Relaxed crystal structures

NaBiCr2O8 (I-4m2), relaxed in r2SCAN:
{"group": "I-4m2", "cell": {"a": 7.255, "c": 6.282}, "sites": [["Na", "2a", 0, 0, 0], ["Bi", "2c", 0, 0.5, 0.25], ["Cr", "2b", 0, 0, 0.5], ["Cr", "2d", 0, 0.5, 0.75], ["O", "8i", 0.182, 0, 0.6547], ["O", "8i", 0.3226, 0, 0.0868]]}

NaBiW2O8 (I-4), relaxed in r2SCAN:
{"group": "I-4", "cell": {"a": 5.276, "c": 11.409}, "sites": [["W", "2a", 0, 0, 0], ["W", "2c", 0, 0.5, 0.25], ["Na", "2b", 0, 0, 0.5], ["Bi", "2d", 0, 0.5, 0.75], ["O", "8g", 0.238, 0.1498, 0.0876], ["O", "8g", 0.7605, 0.3427, 0.166]]}

LaBiNb2O8 (C2), relaxed in r2SCAN:
{"group": "I2", "cell": {"a": 5.578, "b": 11.373, "c": 5.139, "beta": 94.95}, "sites": [["La", "2a", 0, 0.6292, 0], ["Bi", "2b", 0, 0.3625, 0.5], ["Nb", "2a", 0, 0.1016, 0], ["Nb", "2b", 0, 0.9002, 0.5], ["O", "4c", 0.2306, 0.0333, 0.7902], ["O", "4c", 0.7677, 0.9683, 0.7127], ["O", "4c", 0.1453, 0.2078, 0.2432], ["O", "4c", 0.8443, 0.7957, 0.263]]}

YBiNb2O8 (C2), relaxed in r2SCAN:
{"group": "I2", "cell": {"a": 5.385, "b": 11.149, "c": 5.118, "beta": 94.43}, "sites": [["Y", "2a", 0, 0.629, 0], ["Bi", "2b", 0, 0.3689, 0.5], ["Nb", "2a", 0, 0.1062, 0], ["Nb", "2b", 0, 0.8962, 0.5], ["O", "4c", 0.2391, 0.0351, 0.7873], ["O", "4c", 0.7554, 0.9701, 0.7029], ["O", "4c", 0.1631, 0.2074, 0.2442], ["O", "4c", 0.8503, 0.7905, 0.2542]]}

AcBiNb2O8 (C2), relaxed in r2SCAN:
{"group": "I2", "cell": {"a": 5.777, "b": 11.462, "c": 5.112, "beta": 96.03}, "sites": [["Ac", "2a", 0, 0.6292, 0], ["Bi", "2b", 0, 0.3519, 0.5], ["Nb", "2a", 0, 0.0967, 0], ["Nb", "2b", 0, 0.9049, 0.5], ["O", "4c", 0.2218, 0.0345, 0.7864], ["O", "4c", 0.7812, 0.9695, 0.7215], ["O", "4c", 0.1342, 0.2087, 0.2453], ["O", "4c", 0.8418, 0.7986, 0.2677]]}

LaBiNb2O8 (C2), relaxed in PBEsol:
{"group": "I2", "cell": {"a": 5.557, "b": 11.288, "c": 5.104, "beta": 95.53}, "sites": [["La", "2a", 0, 0.6292, 0], ["Bi", "2b", 0, 0.3611, 0.5], ["Nb", "2a", 0, 0.0977, 0], ["Nb", "2b", 0, 0.902, 0.5], ["O", "4c", 0.2296, 0.0315, 0.7819], ["O", "4c", 0.7687, 0.9686, 0.7202], ["O", "4c", 0.1457, 0.2068, 0.2425], ["O", "4c", 0.8453, 0.7942, 0.2635]]}

LaBiNb2O8 (P2), relaxed in r2SCAN:
{"group": "P2", "cell": {"a": 5.433, "b": 5.668, "c": 5.29, "beta": 96.08}, "sites": [["La", "1a", 0, 0.766, 0], ["Bi", "1c", 0.5, 0.2283, 0], ["Nb", "1b", 0, 0.3204, 0.5], ["Nb", "1d", 0.5, 0.6936, 0.5], ["O", "2e", 0.2439, 0.4414, 0.2733], ["O", "2e", 0.2532, 0.5727, 0.7143], ["O", "2e", 0.8569, 0.1063, 0.2594], ["O", "2e", 0.6318, 0.9113, 0.7444]]}

LaBiNb2O8 (C2), relaxed in r2SCAN:
{"group": "C2", "cell": {"a": 11.861, "b": 5.098, "c": 5.591, "beta": 106.15}, "sites": [["Bi", "2a", 0, 0.27, 0], ["La", "2b", 0, 0.7665, 0.5], ["Nb", "4c", 0.2563, 0.2731, 0.7621], ["O", "4c", 0.1845, 0.0106, 0.4334], ["O", "4c", 0.8135, 0.9314, 0.0771], ["O", "4c", 0.0976, 0.3824, 0.7116], ["O", "4c", 0.9006, 0.5701, 0.7892]]}

BiScNb2O8 (C2), relaxed in r2SCAN:
{"group": "I2", "cell": {"a": 5.263, "b": 10.951, "c": 5.055, "beta": 94.81}, "sites": [["Sc", "2a", 0, 0.629, 0], ["Bi", "2b", 0, 0.3684, 0.5], ["Nb", "2a", 0, 0.1061, 0], ["Nb", "2b", 0, 0.8958, 0.5], ["O", "4c", 0.2427, 0.0367, 0.7753], ["O", "4c", 0.7499, 0.971, 0.7046], ["O", "4c", 0.1781, 0.2044, 0.2495], ["O", "4c", 0.8537, 0.7857, 0.2493]]}

AcBi2O4Br (P4/mmm), relaxed in r2SCAN:
{"group": "P4/mmm", "cell": {"a": 4.022, "c": 9.524}, "sites": [["Bi", "2g", 0, 0, 0.2776], ["Ac", "1c", 0.5, 0.5, 0], ["O", "4i", 0, 0.5, 0.168], ["Br", "1d", 0.5, 0.5, 0.5]]}

LaBiSb2O8 (C2), relaxed in r2SCAN:
{"group": "I2", "cell": {"a": 5.902, "b": 11.17, "c": 5.062, "beta": 98.77}, "sites": [["La", "2a", 0, 0.6292, 0], ["Bi", "2b", 0, 0.3311, 0.5], ["Sb", "2a", 0, 0.0758, 0], ["Sb", "2b", 0, 0.9047, 0.5], ["O", "4c", 0.2063, 0.029, 0.7421], ["O", "4c", 0.7899, 0.9568, 0.7541], ["O", "4c", 0.1469, 0.1986, 0.2422], ["O", "4c", 0.845, 0.7833, 0.2661]]}

LiBiW2O8 (C2), relaxed in PBEsol:
{"group": "I2", "cell": {"a": 5.221, "b": 11.244, "c": 5.212, "beta": 89.31}, "sites": [["Li", "2a", 0, 0.645, 0], ["Bi", "2b", 0, 0.3644, 0.5], ["W", "2a", 0, 0.114, 0], ["W", "2b", 0, 0.8534, 0.5], ["O", "4c", 0.2374, 0.0242, 0.8447], ["O", "4c", 0.7633, 0.9433, 0.6548], ["O", "4c", 0.1641, 0.2007, 0.2382], ["O", "4c", 0.8389, 0.7708, 0.251]]}

NaBiTe2O8 (C2), relaxed in PBEsol:
{"group": "I2", "cell": {"a": 6.022, "b": 10.964, "c": 4.936, "beta": 99.78}, "sites": [["Na", "2a", 0, 0.6292, 0], ["Bi", "2b", 0, 0.3138, 0.5], ["Te", "2a", 0, 0.0638, 0], ["Te", "2b", 0, 0.889, 0.5], ["O", "4c", 0.1958, 0.0186, 0.7368], ["O", "4c", 0.8068, 0.9333, 0.7694], ["O", "4c", 0.152, 0.1809, 0.2433], ["O", "4c", 0.8296, 0.7705, 0.2881]]}

YBiSb2O8 (C2), relaxed in r2SCAN:
{"group": "I2", "cell": {"a": 5.63, "b": 11.024, "c": 5.044, "beta": 97.97}, "sites": [["Y", "2a", 0, 0.6292, 0], ["Bi", "2b", 0, 0.3355, 0.5], ["Sb", "2a", 0, 0.0779, 0], ["Sb", "2b", 0, 0.9005, 0.5], ["O", "4c", 0.2178, 0.0272, 0.7399], ["O", "4c", 0.7774, 0.9587, 0.7493], ["O", "4c", 0.1616, 0.1974, 0.2422], ["O", "4c", 0.8526, 0.7782, 0.2563]]}

AcBiSb2O8 (C2), relaxed in r2SCAN:
{"group": "I2", "cell": {"a": 6.086, "b": 11.237, "c": 5.067, "beta": 99.41}, "sites": [["Ac", "2a", 0, 0.6292, 0], ["Bi", "2b", 0, 0.3282, 0.5], ["Sb", "2a", 0, 0.0756, 0], ["Sb", "2b", 0, 0.9076, 0.5], ["O", "4c", 0.2, 0.0314, 0.7441], ["O", "4c", 0.7974, 0.9569, 0.7551], ["O", "4c", 0.1391, 0.2, 0.2431], ["O", "4c", 0.841, 0.7867, 0.2713]]}

AcBiSb2O8 (P2), relaxed in r2SCAN:
{"group": "P2", "cell": {"a": 5.538, "b": 5.784, "c": 5.417, "beta": 97.46}, "sites": [["Ac", "1a", 0, 0.766, 0], ["Bi", "1c", 0.5, 0.1723, 0], ["Sb", "1b", 0, 0.3235, 0.5], ["Sb", "1d", 0.5, 0.6433, 0.5], ["O", "2e", 0.2764, 0.4077, 0.2867], ["O", "2e", 0.2207, 0.5666, 0.6925], ["O", "2e", 0.8672, 0.1029, 0.2536], ["O", "2e", 0.613, 0.8738, 0.751]]}
